Relaxed structures: P63mc MgTe(11-20) on I41/amd TiO2(112)

1 cell of MgTe(11-20) on 2 of TiO2(112), with [0001] along [3-1-1]; the film is strained by +3.0% and −3.2% in the plane and +0.4% along its normal. The learned potential PET-MAD placed the film on the substrate, for up to three pairs of terminations. DFT then relaxed up to 6 Å on each side of the interface, with the rest of the substrate held and the rest of the film rigid, and the same atoms of each slab alone.

The interface (16 Mg, 64 O, 16 Te and 32 Ti atoms), relaxed in r2SCAN+rVV10:
128
Lattice="5.3533 5.4594 0 -5.3533 5.4594 0 0 0 50.4" pbc="T T F"
O -0.078 2.22 7.201
O -1.263 4.95 7.202
O 4.09 4.95 7.202
O -0.078 7.679 7.201
Ti -0.217 3.733 8.187
Ti -1.125 6.464 8.188
Ti 4.228 6.464 8.188
Ti -0.217 9.193 8.187
O 0.067 0.151 9.181
O -1.406 2.88 9.182
O 0.067 5.61 9.181
O -1.406 8.339 9.182
O 1.334 3.515 9.445
O -2.674 6.245 9.443
O 2.679 6.245 9.443
O 1.334 8.975 9.445
Ti -3.934 5.182 10.467
Ti 1.419 5.182 10.467
Ti -2.759 7.912 10.47
Ti 2.595 7.912 10.47
O 1.326 1.464 11.436
O -2.665 4.193 11.437
O 2.688 4.193 11.437
O 1.326 6.923 11.436
O -1.363 2.121 11.82
O 0.023 4.851 11.819
O -1.363 7.58 11.82
O 0.023 10.311 11.819
Ti 0 1.102 12.782
Ti -1.338 3.832 12.782
Ti 0 6.561 12.782
Ti -1.338 9.291 12.782
O 0 2.831 13.755
O -1.338 5.561 13.755
O 4.015 5.561 13.755
O 0 8.291 13.755
O -2.677 3.52 14.142
O 2.677 3.52 14.142
O -4.015 6.25 14.142
O 1.338 6.25 14.142
Ti 1.338 2.519 15.114
Ti -2.677 5.249 15.114
Ti 2.677 5.249 15.114
Ti 1.338 7.979 15.114
O -4.015 4.249 16.087
O 1.338 4.249 16.087
O -2.677 6.979 16.087
O 2.677 6.978 16.087
O 0 2.208 16.475
O -1.338 4.937 16.475
O 4.015 4.937 16.475
O 0 7.667 16.475
Ti 0 3.937 17.447
Ti -1.338 6.667 17.447
Ti 4.015 6.667 17.447
Ti 0 9.396 17.447
O 0 0.207 18.42
O -1.338 2.937 18.42
O 0 5.666 18.42
O -1.338 8.396 18.42
O 1.338 3.625 18.807
O -2.677 6.355 18.807
O 2.677 6.355 18.807
O 1.338 9.084 18.807
Ti -4.015 5.354 19.78
Ti 1.338 5.354 19.78
Ti -2.677 8.084 19.78
Ti 2.677 8.084 19.78
O 1.311 1.623 20.745
O -2.627 4.357 20.707
O 2.742 4.353 20.68
O 1.335 7.085 20.77
O -1.348 2.267 21.143
O 0.008 10.47 21.149
O 0.027 5.013 21.157
O -1.346 7.712 21.163
Ti -0.045 1.283 22.086
Ti -1.319 3.997 22.123
Ti -0.001 6.768 22.113
Ti -1.293 9.437 22.132
O -0.108 2.94 23.201
O 2.517 3.729 23.209
O -1.208 5.651 23.183
O 4.115 5.654 23.199
O -0.075 8.422 23.2
O -2.792 3.706 23.279
O -4.008 6.418 23.359
O 1.327 6.411 23.455
Ti -2.724 5.593 24.305
Ti 1.482 2.777 24.359
Ti 2.616 5.566 24.371
Ti 1.538 8.235 24.516
O -2.583 7.172 25.21
O 2.748 7.127 25.301
O 1.891 4.28 25.526
O -3.453 4.401 25.524
Te 0.138 1.745 26.973
Te -0.155 7.833 26.993
Mg 2.537 3.205 27.101
Mg -4.092 4.715 27.356
Mg -1.267 1.839 29.336
Te 2.406 5.039 29.279
Mg -0.076 6.245 29.299
Te -2.234 4.444 29.387
Te 0.414 1.613 31.58
Mg 2.476 3.54 31.623
Te -0.33 7.861 31.585
Mg -3.831 4.523 31.66
Mg -1.107 1.742 33.903
Te -2.203 4.295 33.903
Te 2.302 5.161 33.902
Mg -0.218 6.298 33.902
Te 0.473 1.566 36.189
Mg 2.458 3.569 36.188
Mg -3.783 4.471 36.189
Te -0.374 7.891 36.189
Mg -1.107 1.742 38.476
Te -2.203 4.295 38.475
Te 2.302 5.161 38.475
Mg -0.218 6.298 38.475
Te 0.474 1.591 40.758
Mg 2.479 3.614 40.832
Mg -3.744 4.49 40.831
Te -0.352 7.88 40.764
Mg -1.672 1.798 42.505
Mg -0.17 5.723 42.506
Te -2.381 4.316 43.223
Te 2.337 5.004 43.218

The strained slab of P63mc MgTe(11-20) alone (16 Mg and 16 Te atoms), relaxed in r2SCAN+rVV10:
32
Lattice="5.3533 5.4594 0 -5.3533 5.4594 0 0 0 30.24" pbc="T T F"
Te 0.249 1.515 6.94
Te -0.379 7.661 6.942
Mg 2.462 2.913 7.676
Mg 0.954 9.921 7.676
Mg -1.131 1.695 9.32
Mg -0.231 6.253 9.316
Te -2.257 4.256 9.426
Te 2.291 5.061 9.429
Te 0.428 1.514 11.664
Mg 2.432 3.489 11.734
Mg -3.823 4.416 11.728
Te -0.386 7.81 11.667
Mg -1.117 1.696 13.98
Te -2.213 4.249 13.979
Te 2.292 5.115 13.979
Mg -0.228 6.252 13.979
Te 0.463 1.52 16.266
Mg 2.448 3.523 16.265
Mg -3.793 4.425 16.266
Te -0.384 7.845 16.266
Mg -1.117 1.696 18.552
Te -2.213 4.249 18.552
Te 2.292 5.115 18.552
Mg -0.228 6.252 18.551
Te 0.463 1.545 20.835
Te -0.362 7.834 20.841
Mg 2.469 3.568 20.909
Mg -3.754 4.444 20.908
Mg -1.682 1.752 22.582
Mg -0.18 5.676 22.583
Te -2.391 4.27 23.3
Te 2.327 4.958 23.295
